Relaxed point defects in CsIrS2O8 (P-1)

Each is one defect in a periodic cell, named by the atoms that it adds and removes. Nearby atoms may have rearranged, and its site needn't be the most stable one. Unless it was free, the lattice is the bulk crystal's, which may come from another functional.

O in place of one S atom (Cs4Ir4O33S7, charge -3, atomic moments summing to 0.7 μB), loosely relaxed in r2SCAN:
48
Lattice="-9.66 -0.0946 -0.1573 -4.3198 -8.7929 0.1322 -4.6474 2.8044 8.2888" pbc="T T T"
Cs -10.456 -6.626 -0.008
Cs -8.254 -2.236 -0.005
O -6.029 -4.031 1.133
O -11.103 -4.129 1.32
O -8.21 -8.16 1.386
O -13.02 -7.984 1.414
S -5.464 -3.782 2.447
O -6.855 -0.099 2.436
O -9.218 -4.981 2.5
O -4.197 -4.559 2.55
S -10.345 -3.951 2.537
O -2.043 -0.165 2.519
O -9.732 -2.634 2.645
O -5.145 -2.325 2.595
S -3.261 0.69 2.554
S -8.085 0.767 2.584
O -7.124 -6.716 3.01
O -11.908 -6.679 3.123
O -6.364 -4.141 3.547
O -8.933 0.274 3.667
O -4.141 0.306 3.663
O -11.158 -4.162 3.766
Ir -10.627 -0.857 4.04
Ir -5.781 -0.798 4.059
Ir -8.035 -5.285 4.185
Ir -12.846 -5.221 4.231
O -12.339 -1.967 4.441
O -7.47 -1.907 4.444
O -14.517 -6.325 4.634
O -9.669 -6.099 4.917
O -13.775 -3.701 5.24
O -8.808 -3.693 5.29
O -6.303 0.651 5.314
S -13.212 -2.345 5.545
O -11.595 0.836 5.504
S -8.296 -2.328 5.586
O -14.42 -1.468 5.598
O -16.567 -5.625 5.746
O -9.511 -1.455 5.706
O -5.246 1.491 5.655
S -15.408 -6.6 5.789
O -12.128 -5.713 5.895
O -12.594 -2.306 6.852
O -7.601 -2.286 6.854
O -14.766 -6.397 7.076
Cs -10.333 -4.214 7.938
Cs -8.117 0.647 7.926
O -5.687 1.894 8.268

Cs in place of one O atom (Cs5Ir4O31S8, charge -1), loosely relaxed in r2SCAN:
48
Lattice="-9.66 -0.0946 -0.1573 -4.3198 -8.7929 0.1322 -4.6474 2.8044 8.2888" pbc="T T T"
Cs -8.266 -2.255 -0.041
Cs -3.421 -2.186 0.16
O -8.031 -8.186 1.309
O -10.719 -3.853 1.305
O -9.081 0.219 1.258
O -6.108 -3.877 1.465
Cs -10.258 -6.65 2.161
O -7.104 -0.611 2.425
S -8.306 0.477 2.498
S -3.226 0.685 2.545
O -4.158 -4.556 2.633
S -10.171 -3.661 2.635
O -2.026 -0.185 2.579
O -8.822 -4.352 2.661
S -5.409 -3.737 2.722
O -9.835 -2.241 2.853
O -7.142 -6.697 2.993
O -5 -2.313 2.957
O -4.219 0.301 3.552
O -11.015 -4.159 3.715
O -9.085 0.142 3.75
O -6.209 -4.122 3.909
Ir -12.723 -5.305 4.115
Ir -10.727 -0.926 4.086
Ir -5.876 -0.804 4.101
Ir -7.888 -5.198 4.302
O -12.426 -2.015 4.477
O -14.456 -6.408 4.576
O -7.508 -1.913 4.644
O -9.556 -6.308 4.793
O -11.506 0.525 5.256
O -6.697 0.71 5.283
O -13.904 -3.448 5.632
S -15.284 -6.904 5.652
O -16.574 -6.097 5.745
O -8.603 -3.752 5.659
S -13.265 -2.157 5.697
O -9.719 -1.602 5.714
S -10.525 -6.731 5.827
O -11.714 -5.827 5.839
S -8.384 -2.258 5.755
O -4.692 -0.99 5.819
O -10.362 1.95 6.836
O -12.5 -1.968 6.915
O -5.631 2.06 7.023
O -7.861 -1.938 7.066
Cs -15.805 -4.094 7.393
Cs -10.427 -3.763 8.28

Ir in place of one O atom (Cs4Ir5O31S8, charge +1), loosely relaxed in r2SCAN:
48
Lattice="-9.66 -0.0946 -0.1573 -4.3198 -8.7929 0.1322 -4.6474 2.8044 8.2888" pbc="T T T"
Cs -3.644 -2.203 0.061
O -11.032 -3.87 1.293
O -13.132 -7.986 1.436
O -6.013 -3.758 1.417
O -8.499 -8.025 1.885
O -9.02 -4.515 2.385
S -10.314 -3.747 2.532
O -7.052 -0.345 2.466
O -2.005 -0.092 2.486
S -8.174 0.63 2.566
O -4.101 -4.386 2.668
S -5.402 -3.618 2.716
S -3.073 0.891 2.711
O -6.826 -6.528 2.789
O -9.923 -2.322 2.781
O -5.033 -2.168 2.969
O -11.772 -6.798 3.1
O -11.023 -4.247 3.732
O -9.007 0.299 3.71
Ir -9.759 -7.203 3.782
O -6.214 -4.065 3.848
Ir -7.937 -5.263 4.005
Ir -12.755 -5.241 4.149
Ir -10.646 -0.882 4.057
O -3.655 0.689 4.084
Ir -6.038 -0.873 4.236
O -12.353 -1.955 4.349
O -7.631 -2.121 4.415
O -14.441 -6.317 4.522
O -8.896 -3.931 5.282
O -13.619 -3.759 5.27
O -11.173 0.574 5.434
O -16.614 -6.048 5.537
S -13.175 -2.344 5.513
S -8.443 -2.536 5.578
O -14.448 -1.524 5.611
S -6.319 1.771 5.607
S -15.281 -6.733 5.656
O -9.679 -1.668 5.667
O -6.957 0.371 5.652
O -11.76 -5.991 5.791
O -12.523 -2.212 6.787
O -5.509 1.988 6.783
O -7.796 -2.438 6.858
O -14.755 -6.442 6.967
Cs -15.168 -3.723 8.146
Cs -10.366 -3.843 8.152
Cs -12.923 0.543 8.183

Ir in place of one O atom (Cs4Ir5O31S8, charge -1), loosely relaxed in r2SCAN:
48
Lattice="-9.66 -0.0946 -0.1573 -4.3198 -8.7929 0.1322 -4.6474 2.8044 8.2888" pbc="T T T"
Cs -5.629 -6.626 0.127
Cs -3.495 -2.189 0.056
O -8.862 0.24 1.118
O -10.926 -3.828 1.309
O -8.287 -8.13 1.389
O -6.038 -3.81 1.371
O -7.07 -0.772 2.37
S -8.11 0.422 2.374
O -2.139 -0.16 2.513
O -9.057 -4.572 2.57
O -4.15 -4.519 2.617
S -10.298 -3.71 2.602
S -3.358 0.719 2.567
S -5.42 -3.718 2.674
O -9.815 -2.313 2.83
Ir -11.186 -6.856 3.043
O -7.192 -6.691 3.01
O -4.991 -2.305 2.969
O -9.032 0.187 3.57
O -4.253 0.329 3.666
O -6.264 -4.151 3.789
O -11.133 -4.029 3.77
Ir -10.685 -0.862 3.996
Ir -12.752 -5.221 4.14
Ir -5.878 -0.846 4.112
Ir -7.978 -5.197 4.225
O -14.426 -6.378 4.498
O -12.401 -1.929 4.474
O -9.715 -6.248 4.582
O -7.464 -2.006 4.613
O -11.495 0.637 5.172
O -13.807 -3.626 5.384
O -8.805 -3.75 5.464
O -6.559 0.627 5.509
S -15.287 -6.783 5.605
S -13.244 -2.288 5.621
O -16.52 -5.906 5.699
S -8.383 -2.327 5.702
O -9.62 -1.48 5.662
O -14.413 -1.316 5.682
S -10.536 -6.717 5.779
O -11.762 -5.858 5.866
O -10.345 2.055 6.777
O -12.562 -2.216 6.9
O -5.493 2.26 6.879
O -7.834 -2.182 7.032
Cs -15.246 -3.874 8.1
Cs -12.947 0.472 8.15

Ir in place of one Cs atom (Cs3Ir5O32S8, charge +2), loosely relaxed in r2SCAN:
48
Lattice="-9.66 -0.0946 -0.1573 -4.3198 -8.7929 0.1322 -4.6474 2.8044 8.2888" pbc="T T T"
Cs -8.437 -2.262 0.045
Cs -5.732 -6.661 0.107
O -6.037 -3.74 1.297
O -11.035 -3.782 1.383
O -3.873 0.367 1.431
O -13.186 -8.286 1.479
O -9.122 -4.594 2.525
O -6.89 -0.166 2.498
O -4.213 -4.547 2.585
S -10.382 -3.749 2.65
S -5.45 -3.688 2.606
O -11.645 -0.309 2.593
S -8.159 0.646 2.584
S -3.271 0.591 2.704
O -7.16 -6.769 3.018
O -12.03 -6.733 2.965
O -9.878 -2.363 2.995
O -4.98 -2.312 2.972
O -6.35 -4.149 3.695
O -11.185 -4.181 3.817
O -8.942 0.225 3.792
O -4.1 0.262 3.89
Ir -12.858 -5.271 4.104
Ir -8.018 -5.246 4.086
Ir -5.809 -0.808 4.115
Ir -10.582 -0.901 4.221
O -7.483 -1.95 4.348
O -14.522 -6.398 4.355
O -9.695 -6.323 4.471
O -12.307 -2.017 4.621
O -8.797 -3.767 5.238
O -13.778 -3.79 5.345
O -6.6 0.657 5.302
S -8.194 -2.441 5.519
O -11.223 0.672 5.547
S -15.224 -6.706 5.584
O -16.58 -5.847 5.594
S -10.484 -6.716 5.66
O -11.766 -5.917 5.734
S -13.23 -2.337 5.706
O -14.46 -1.501 5.656
O -9.318 -1.552 5.892
Ir -15.543 -4.233 6.497
O -7.262 -2.579 6.703
O -14.615 -6.137 6.809
O -5.482 2.231 6.783
O -12.697 -2.345 7.029
Cs -8.116 0.557 8.231

Ir in place of one Cs atom (Cs3Ir5O32S8, charge +1, atomic moments summing to 0.9 μB), loosely relaxed in r2SCAN:
48
Lattice="-9.66 -0.0946 -0.1573 -4.3198 -8.7929 0.1322 -4.6474 2.8044 8.2888" pbc="T T T"
Cs -8.419 -2.296 -0.014
Cs -5.714 -6.653 0.109
O -10.987 -3.726 1.326
O -6.066 -3.747 1.328
O -3.865 0.383 1.41
O -13.174 -8.337 1.473
O -9.091 -4.564 2.474
O -6.877 -0.196 2.497
O -4.207 -4.547 2.567
S -10.343 -3.719 2.605
S -5.447 -3.692 2.626
O -11.629 -0.27 2.564
S -8.137 0.625 2.573
S -3.262 0.612 2.686
O -12.021 -6.75 2.914
O -7.164 -6.741 2.989
O -9.839 -2.338 2.972
O -4.973 -2.315 2.967
O -11.155 -4.167 3.746
O -6.316 -4.155 3.734
O -8.916 0.235 3.79
O -4.086 0.278 3.867
Ir -12.823 -5.262 4.077
Ir -8.025 -5.229 4.077
Ir -5.783 -0.818 4.14
Ir -10.577 -0.877 4.201
O -14.506 -6.375 4.436
O -9.703 -6.317 4.452
O -7.459 -1.958 4.451
O -12.281 -1.99 4.559
O -8.838 -3.763 5.238
O -13.682 -3.786 5.297
O -6.578 0.664 5.325
O -11.234 0.659 5.537
S -15.254 -6.705 5.622
S -8.248 -2.442 5.57
S -10.471 -6.703 5.652
O -11.751 -5.904 5.727
S -13.179 -2.388 5.653
O -14.417 -1.532 5.665
O -6.975 -5.804 5.774
O -9.385 -1.54 5.877
Ir -15.818 -4.329 6.717
O -7.438 -2.59 6.83
O -5.46 2.262 6.771
O -14.726 -6.178 6.901
O -12.598 -2.35 6.963
Cs -8.141 0.564 8.223

Ir in place of one S atom (Cs4Ir5O32S7, charge -3), loosely relaxed in r2SCAN:
48
Lattice="-9.66 -0.0946 -0.1573 -4.3198 -8.7929 0.1322 -4.6474 2.8044 8.2888" pbc="T T T"
Cs -5.549 -6.708 0.069
O -8.814 0.229 1.11
O -8.147 -8.239 1.336
O -5.965 -3.968 1.338
O -11.02 -3.833 1.377
S -8.07 0.454 2.338
O -6.99 -0.618 2.391
O -11.776 -7.039 2.501
O -13.766 -4.794 2.513
O -9.073 -4.583 2.482
O -1.974 -0.156 2.509
S -3.244 0.654 2.521
S -5.316 -3.816 2.635
S -10.311 -3.73 2.631
O -4.881 -2.403 2.826
O -9.793 -2.326 2.831
O -7.138 -6.727 2.93
O -8.965 0.312 3.537
O -4.099 0.199 3.595
O -6.208 -4.168 3.748
O -11.06 -4.068 3.826
Ir -10.59 -0.845 4.033
Ir -8.006 -5.255 4.125
Ir -5.804 -0.808 4.085
O -9.535 -6.472 4.349
Ir -12.71 -5.113 4.442
O -7.41 -1.999 4.543
O -12.28 -1.936 4.523
O -14.355 -6.301 4.859
O -8.792 -3.756 5.347
O -6.664 0.447 5.335
O -11.418 0.61 5.25
O -13.987 -3.334 5.431
S -8.288 -2.377 5.639
O -16.653 -5.983 5.663
S -13.231 -2.111 5.653
O -9.508 -1.484 5.691
O -14.254 -1.005 5.652
S -15.377 -6.778 5.765
Ir -10.734 -6.434 5.764
O -11.99 -5.145 6.259
O -12.547 -2.081 6.936
O -7.685 -2.336 6.954
O -10.676 2.06 7.032
O -5.972 2.086 7.44
Cs -13.272 0.536 8.095
Cs -8.231 0.473 8.154
Cs -14.941 -3.824 8.269

Ir in place of one S atom (Cs4Ir5O32S7, charge -2, atomic moments summing to 0.9 μB), loosely relaxed in r2SCAN:
48
Lattice="-9.66 -0.0946 -0.1573 -4.3198 -8.7929 0.1322 -4.6474 2.8044 8.2888" pbc="T T T"
Cs -10.367 -6.659 -0.011
Cs -5.579 -6.632 0.064
O -13.084 -8.416 1.258
O -8.147 -8.222 1.342
O -11.011 -3.86 1.348
O -6.005 -3.913 1.351
O -6.948 -0.468 2.399
S -8.084 0.547 2.397
O -13.812 -4.782 2.481
O -9.063 -4.59 2.481
O -1.976 -0.155 2.507
S -3.247 0.654 2.53
S -10.31 -3.749 2.605
O -11.853 -6.909 2.686
S -5.365 -3.788 2.652
O -9.817 -2.341 2.82
O -4.899 -2.39 2.858
O -7.136 -6.731 2.953
O -4.093 0.187 3.611
O -8.984 0.298 3.563
O -6.236 -4.157 3.768
O -11.074 -4.119 3.79
Ir -10.604 -0.859 4.029
Ir -8.007 -5.271 4.134
Ir -5.811 -0.804 4.1
Ir -12.756 -5.164 4.331
O -9.516 -6.478 4.392
O -12.276 -1.952 4.511
O -7.449 -1.982 4.494
O -14.406 -6.325 4.772
O -11.444 0.595 5.229
O -8.792 -3.759 5.346
O -6.666 0.443 5.333
O -13.875 -3.459 5.404
S -8.295 -2.371 5.62
S -13.2 -2.182 5.647
S -15.385 -6.796 5.733
O -16.654 -5.989 5.67
O -9.522 -1.493 5.69
O -14.297 -1.148 5.662
Ir -10.726 -6.461 5.822
O -12.028 -5.186 6.187
O -7.662 -2.305 6.918
O -12.531 -2.126 6.934
O -10.63 2.041 6.983
O -5.808 2.098 7.423
Cs -13.123 0.536 8.184
Cs -8.187 0.501 8.18

S in place of one O atom (Cs4Ir4O31S9, charge -2), loosely relaxed in r2SCAN:
48
Lattice="-9.66 -0.0946 -0.1573 -4.3198 -8.7929 0.1322 -4.6474 2.8044 8.2888" pbc="T T T"
Cs -5.574 -6.575 0.116
Cs -3.438 -2.18 0.181
O -8.819 0.204 1.073
O -8.232 -8.074 1.369
O -6.266 -3.777 1.397
O -10.753 -3.832 1.523
S -8.127 0.473 2.33
O -6.953 -0.503 2.37
S -11.689 -6.436 2.529
O -4.296 -4.539 2.454
O -2.072 -0.079 2.496
O -8.733 -4.368 2.631
S -5.524 -3.713 2.634
S -3.321 0.759 2.56
O -9.653 -2.088 2.702
S -10.019 -3.563 2.752
O -5.03 -2.317 2.895
O -7.19 -6.647 3.024
O -8.998 0.324 3.527
O -4.204 0.306 3.63
O -6.238 -4.144 3.848
Ir -12.834 -5.258 3.921
O -10.624 -3.84 4.008
Ir -10.642 -0.831 4.007
Ir -5.844 -0.839 4.087
Ir -7.914 -5.206 4.33
O -12.383 -1.956 4.337
O -7.47 -1.947 4.565
O -9.574 -6.331 4.736
O -14.625 -6.484 4.886
O -13.698 -3.734 5.234
O -11.662 0.395 5.339
O -6.647 0.665 5.311
S -13.186 -2.377 5.483
O -11.789 -5.853 5.632
O -14.395 -1.455 5.621
S -10.575 -6.705 5.736
O -8.532 -3.754 5.704
S -8.281 -2.276 5.742
O -9.582 -1.544 5.682
S -11.213 1.783 5.716
O -16.795 -6.155 5.903
O -12.498 -2.316 6.761
O -7.668 -1.972 7.019
O -5.774 2.184 6.975
O -10.713 1.755 7.088
Cs -15.124 -4.049 7.836
Cs -13.204 0.322 8.104

S in place of one O atom (Cs4Ir4O31S9, charge -1, atomic moments summing to 1 μB), loosely relaxed in r2SCAN:
48
Lattice="-9.66 -0.0946 -0.1573 -4.3198 -8.7929 0.1322 -4.6474 2.8044 8.2888" pbc="T T T"
Cs -5.612 -6.6 0.098
Cs -3.436 -2.184 0.123
O -8.886 0.189 1.149
O -8.245 -8.082 1.392
O -10.757 -3.853 1.381
O -6.212 -3.821 1.439
O -6.978 -0.519 2.398
S -8.18 0.409 2.393
O -2.091 -0.104 2.515
S -11.721 -6.541 2.604
O -4.257 -4.521 2.565
O -8.805 -4.416 2.598
S -3.335 0.751 2.579
S -5.504 -3.715 2.69
S -10.095 -3.627 2.653
O -9.715 -2.164 2.735
O -5.046 -2.303 2.933
O -7.185 -6.662 3.048
O -8.997 0.241 3.617
O -4.21 0.304 3.661
O -10.822 -3.951 3.848
O -6.261 -4.121 3.888
Ir -10.673 -0.848 4.006
Ir -12.778 -5.212 4.059
Ir -5.848 -0.828 4.107
Ir -7.937 -5.198 4.3
O -12.366 -1.944 4.334
O -7.484 -1.941 4.567
O -14.628 -6.469 4.682
O -9.583 -6.319 4.708
O -13.664 -3.689 5.295
O -11.635 0.463 5.282
O -6.644 0.677 5.318
S -13.156 -2.321 5.518
O -8.666 -3.742 5.577
O -14.375 -1.42 5.624
S -11.148 1.856 5.609
S -8.33 -2.288 5.712
O -9.614 -1.514 5.67
S -10.507 -6.72 5.774
O -16.718 -6.074 5.842
O -11.726 -5.853 5.765
O -12.452 -2.224 6.776
O -10.569 1.862 6.943
O -7.736 -2.055 7.009
O -5.63 2.126 6.979
Cs -15.104 -3.957 7.905
Cs -13.053 0.374 8.132

S in place of one Ir atom (Cs4Ir3O32S9, charge +1), loosely relaxed in r2SCAN:
48
Lattice="-9.66 -0.0946 -0.1573 -4.3198 -8.7929 0.1322 -4.6474 2.8044 8.2888" pbc="T T T"
Cs -10.4 -6.786 0.097
Cs -8.385 -2.203 0.055
O -10.992 -4.126 1.29
O -3.641 0.317 1.279
O -13.113 -8.188 1.379
O -6.188 -3.829 1.43
S -10.339 -3.811 2.539
O -6.951 -0.203 2.476
O -9.08 -4.672 2.564
O -4.251 -4.536 2.602
S -8.191 0.68 2.558
S -3.344 0.686 2.62
S -5.517 -3.719 2.697
O -9.96 -2.413 2.658
O -11.568 -0.228 2.727
O -11.974 -6.713 2.919
O -7.247 -6.714 2.907
O -5.059 -2.312 2.971
O -11.178 -4.117 3.744
O -9.039 0.301 3.667
O -4.223 0.27 3.678
O -6.314 -4.146 3.867
Ir -12.79 -5.254 4.069
S -10.997 -0.755 4.129
Ir -5.924 -0.83 4.124
Ir -8.013 -5.233 4.201
O -12.287 -1.763 4.399
O -14.534 -6.364 4.49
O -7.595 -1.91 4.452
O -9.683 -6.358 4.555
O -11.519 0.437 5.113
O -13.525 -3.665 5.234
O -6.716 0.671 5.293
O -8.802 -3.782 5.369
S -15.315 -6.795 5.616
S -13.194 -2.296 5.614
O -14.397 -1.451 5.612
S -10.532 -6.735 5.702
O -16.616 -6.118 5.7
S -8.238 -2.405 5.71
O -11.756 -5.855 5.751
O -9.418 -1.617 6.056
O -7.301 -2.486 6.807
O -12.469 -2.155 6.832
O -10.371 1.867 6.755
O -5.568 2.141 6.854
Cs -8.085 0.254 8.205
Cs -10.214 -3.783 8.26

One Cs vacancy (Cs10Ir11O88S22, charge -1), relaxed in r2SCAN:
131
Lattice="-9.8425 -2.9463 -8.5247 -10.1702 8.651 -0.3681 1.4671 10.2903 -8.6444" pbc="T T T"
O -14.997 12.277 -15.987
O -7.552 7.941 -15.695
O -15.79 15.881 -14.884
O -13.102 11.559 -14.762
S -14.359 12.389 -14.699
O -10.419 7.207 -14.61
S -11.681 8.031 -14.551
S -6.863 8.079 -14.443
O -13.909 13.797 -14.442
O -11.237 9.442 -14.297
O -6.401 9.477 -14.188
O -8.554 5.096 -14.149
O -15.185 11.984 -13.555
O -13.032 16.37 -13.593
O -10.354 12.025 -13.455
O -12.504 7.619 -13.407
O -7.671 7.681 -13.264
Ir -16.861 10.875 -13.183
Ir -14.709 15.269 -13.236
Ir -12.044 10.92 -13.103
Ir -7.203 10.965 -13.014
Ir -9.354 6.574 -12.948
O -18.538 9.774 -12.825
O -13.728 9.813 -12.786
O -11.558 14.211 -12.785
O -11.045 5.468 -12.596
O -8.895 9.875 -12.645
O -6.214 5.509 -12.496
O -15 8.016 -11.865
O -12.845 12.398 -11.902
O -10.162 8.052 -11.755
O -7.996 12.454 -11.813
O -12.324 3.655 -11.706
O -5.323 8.094 -11.66
O -7.491 3.697 -11.61
S -14.537 9.414 -11.608
S -12.386 13.802 -11.641
S -7.547 13.863 -11.558
O -13.637 14.638 -11.575
S -9.718 9.463 -11.5
O -15.779 10.263 -11.535
O -8.803 14.691 -11.495
S -11.869 5.062 -11.449
S -7.04 5.105 -11.352
O -13.124 5.893 -11.383
S -4.879 9.506 -11.414
O -10.979 10.287 -11.441
O -6.139 10.332 -11.354
S -9.185 0.718 -11.298
O -8.297 5.935 -11.289
O -10.451 1.548 -11.248
O -13.848 9.549 -10.356
O -11.743 13.904 -10.354
O -6.905 13.976 -10.272
O -16.058 5.11 -10.242
O -11.225 5.168 -10.163
O -9.08 9.577 -10.212
O -6.402 5.216 -10.064
O -4.245 9.621 -10.122
O -8.551 0.841 -10.02
Cs -14.427 12.21 -8.96
Cs -9.53 12.374 -8.871
Cs -7.299 16.88 -8.934
Cs -13.886 3.641 -8.752
Cs -11.832 7.955 -8.824
Cs -4.681 12.428 -8.791
Cs -8.983 3.558 -8.658
Cs -6.872 8.012 -8.734
Cs -2.025 8.065 -8.656
Cs -11.035 -0.757 -8.584
O -12.139 10.778 -7.477
O -9.983 15.187 -7.541
O -14.315 6.36 -7.386
O -7.31 10.82 -7.405
O -9.48 6.419 -7.33
O -4.652 6.463 -7.253
O -2.475 10.863 -7.315
O -11.641 2.033 -7.244
O -6.809 2.095 -7.163
O -8.089 14.453 -6.32
S -9.34 15.289 -6.254
O -12.415 5.654 -6.158
O -10.247 10.054 -6.249
O -5.417 10.108 -6.172
S -11.503 10.883 -6.188
O -7.585 5.699 -6.098
S -13.682 6.484 -6.108
S -6.677 10.934 -6.113
O -9.743 1.309 -6.024
S -10.997 2.14 -5.958
O -2.752 5.748 -6.031
S -8.842 6.532 -6.041
S -4.009 6.577 -5.967
O -4.905 1.356 -5.95
S -6.164 2.176 -5.886
O -11.05 12.292 -5.934
O -6.233 12.346 -5.866
O -13.217 7.89 -5.847
O -8.389 7.94 -5.789
O -10.542 3.548 -5.702
O -3.56 7.985 -5.712
O -5.696 3.582 -5.602
O -12.334 10.475 -5.046
O -7.504 10.527 -4.971
O -9.67 6.129 -4.895
O -4.832 6.172 -4.818
O -6.986 1.766 -4.731
O 0.001 6.229 -4.742
Ir -9.178 9.422 -4.586
Ir -11.347 5.029 -4.511
Ir -4.354 9.474 -4.512
Ir -6.511 5.075 -4.44
Ir -1.676 5.12 -4.372
Ir -3.845 0.726 -4.296
O -10.858 8.324 -4.204
O -6.037 8.383 -4.15
O -8.19 3.977 -4.062
O -3.353 4.019 -3.989
O -5.52 -0.378 -3.911
O -9.976 10.909 -3.405
O -12.143 6.507 -3.316
O -7.326 6.568 -3.277
O -4.633 2.208 -3.093
S -11.69 7.916 -3.063
S -6.859 7.974 -2.994
O -8.119 8.794 -2.932
S -4.18 3.616 -2.841
O -5.436 4.449 -2.783
O -2.775 0.094 -2.634
O -11.054 8.022 -1.773
O -3.541 3.728 -1.553
